Relaxed structures from a DFT study of these cases:
- an inhibitor layer of acetic acid (bound by AcOH + OH* → C2H3O2* + H2O) on methylated amorphous SiO2 (a model of SiOCH), with 2.8 Si-CH3 and 1.4 OH per nm²
- a full inhibitor layer of acetic acid (bound by AcOH + OH* → C2H3O2* + H2O) on methylated amorphous SiO2 (a model of SiOCH), with 2.8 Si-CH3 and 1.4 OH per nm²

They can include metastable forms and reference structures, such as a clean host or a free molecule. Learned potentials proposed many of the starting structures, and made any amorphous part.

A slab (C4H20O56Si29), relaxed in r2SCAN+rVV10 with the first 34 atoms held:
109
Lattice="12.0481 0 0 -0.1842 12.0409 0 0 0 30" pbc="T T F"
H 6.495 8.504 6
H 1.397 2.37 6.221
H 5.891 4.253 6.189
H 11.44 11.547 6.235
O 0.269 11.591 6.618
O 0.771 2.226 6.933
O 8.161 3.645 7.092
H 10.633 4.226 7.212
Si 6.606 3.958 7.436
Si 6.571 8.685 7.449
Si 0.771 0.764 7.654
O 7.192 10.182 7.744
H 2.94 4.14 7.884
Si 9.444 3.98 8.027
O 5.941 2.668 8.148
O 7.549 7.546 8.092
O 5.076 8.57 8.086
O 2.237 0.405 8.21
O 6.488 5.182 8.481
O 9.145 0.083 8.704
O 11.695 0.874 8.784
O 9.067 5.368 8.81
O 3.884 10.753 8.875
O 9.703 2.679 8.951
Si 7.654 6.183 8.968
Si 7.948 10.878 9.001
Si 3.326 0.06 9.346
Si 10.2 1.178 9.301
Si 4.285 9.267 9.312
O 8.806 9.659 9.647
O 2.968 8.441 9.835
O 6.863 11.426 10.101
O 5.329 9.28 10.562
O 2.308 11.819 10.685
Si 3.015 4.297 9.331
O 3.01 5.892 9.47
O 4.473 1.164 9.663
Si 5.367 2.515 9.669
O 4.384 3.745 9.99
O 1.802 3.595 10.151
O 7.305 6.464 10.516
Si 2.848 7.024 10.581
O 6.539 2.629 10.806
O 10.325 1.085 10.904
Si 9.2 9.482 11.213
O 1.407 6.793 11.291
O 11.728 3.256 11.548
O 10.679 10.029 11.478
O 4.135 7.032 11.583
Si 1.3 3.314 11.668
O 9.018 7.969 11.719
Si 7.091 11.468 11.715
Si 10.469 2.326 11.934
O 9.043 3.151 11.879
Si 4.968 8.401 11.918
Si 7.577 2.413 12.037
Si 7.674 7.092 11.952
Si 2.007 0.294 12.132
O 7.932 0.848 12.061
O 8.177 10.354 12.098
O 1.968 1.927 12.216
O 0.316 11.83 12.332
O 6.408 7.965 12.517
O 1.689 4.574 12.642
O 5.862 11.268 12.744
Si 1.159 6.121 12.754
Si 11.438 10.6 12.78
O 3.974 9.249 12.867
O 8.003 5.964 13.034
O 0.279 9.35 13.282
O 2.733 11.617 13.264
O 10.768 1.801 13.419
O 11.7 6.126 13.357
O 7.063 2.762 13.535
H 9.207 3.892 13.736
O 1.935 7.169 13.742
O 10.42 11.231 13.895
Si 3.353 10.279 13.957
Si 1.136 8.474 14.346
Si 5.961 11.251 14.411
Si 10.308 0.69 14.504
O 9.163 4.275 14.622
Si 8.5 5.77 14.576
H 7.061 9.122 14.693
H 8.274 10.392 14.738
O 8.766 1.017 14.822
O 6.217 0.733 14.928
Si 7.37 1.871 14.907
Si 11.302 6.477 14.939
O 2.259 9.502 14.882
O 4.528 10.715 14.949
O 9.711 6.803 14.958
C 7.267 10.132 15.051
H 6.227 5.469 15.429
O 0.06 7.853 15.381
C 7.097 6.057 15.724
H 6.816 7.112 15.687
H 11.414 4.165 15.773
O 11.119 0.872 15.892
H 11.933 0.383 16.019
H 0.882 5.047 16.046
C 11.84 5.125 16.062
H 7.225 10.125 16.142
C 7.238 2.775 16.495
H 6.34 3.391 16.535
H 8.107 3.393 16.703
H 7.349 5.818 16.758
H 11.544 5.34 17.092
H 7.152 2.018 17.278
